Relaxed crystal structures

EuAg (Pnma), relaxed in PBE:
{"group": "Pnma", "cell": {"a": 7.937, "b": 4.768, "c": 6.184}, "sites": [["Eu", "4c", 0.1796, 0.25, 0.1337], ["Ag", "4c", 0.0367, 0.25, 0.6302]]}

K2Ag (P6/mmm), relaxed in PBE:
{"group": "P6/mmm", "cell": {"a": 5.982, "c": 3.867}, "sites": [["Ag", "1a", 0, 0, 0], ["K", "2d", "1/3", "2/3", 0.5]]}

Cs3Ag3Bi2 (R-3m), relaxed in PBE:
{"group": "R-3m", "cell": {"a": 6.88, "c": 23.761}, "sites": [["Ag", "9e", 0.5, 0, 0], ["Bi", "6c", 0, 0, 0.2494], ["Cs", "6c", 0, 0, 0.085], ["Cs", "3b", 0, 0, 0.5]]}

CsAgPo (Cmcm), relaxed in PBE:
{"group": "Cmcm", "cell": {"a": 7.893, "b": 9.469, "c": 7.662}, "sites": [["Ag", "4a", 0, 0, 0], ["Po", "4c", 0, 0.2076, 0.25], ["Cs", "4c", 0, 0.645, 0.25]]}

CsK2Ag3Bi2 (R-3m), relaxed in PBE:
{"group": "R-3m", "cell": {"a": 6.424, "c": 23.68}, "sites": [["Ag", "9e", 0.5, 0, 0], ["Bi", "6c", 0, 0, 0.2433], ["K", "6c", 0, 0, 0.0827], ["Cs", "3b", 0, 0, 0.5]]}

Cs2AgAu (Amm2), relaxed in PBE:
{"group": "Amm2", "cell": {"a": 5.13, "b": 5.282, "c": 13.014}, "sites": [["Ag", "2a", 0, 0, 0.125], ["Cs", "2a", 0, 0, 0.4325], ["Au", "2b", 0.5, 0, 1.022], ["Cs", "2b", 0.5, 0, 0.7171]]}

Cs3Ag2AuBi2 (C2/m), relaxed in PBE:
{"group": "C2/m", "cell": {"a": 12.536, "b": 6.633, "c": 9.169, "beta": 121.47}, "sites": [["Au", "2b", 0, 0.5, 0], ["Ag", "4e", 0.25, 0.25, 0], ["Bi", "4i", 0.7535, 0, 0.2499], ["Cs", "4i", 0.0793, 0, 0.2507], ["Cs", "2d", 0, 0.5, 0.5]]}

CsAg (P42/nnm), relaxed in PBE:
{"group": "P4_2/nnm", "origin": 1, "cell": {"a": 8.612, "c": 13.675}, "sites": [["Ag", "8m", 0.1138, 0.1138, 0.9213], ["Cs", "4e", 0.25, 0.25, 0.25], ["Cs", "4c", 0, 0.5, 0]]}

CsAg (P-43m), relaxed in PBE:
{"group": "P-43m", "cell": {"a": 7.416}, "sites": [["Ag", "4e", 0.142, 0.142, 0.142], ["Cs", "4e", 0.7099, 0.7099, 0.7099]]}
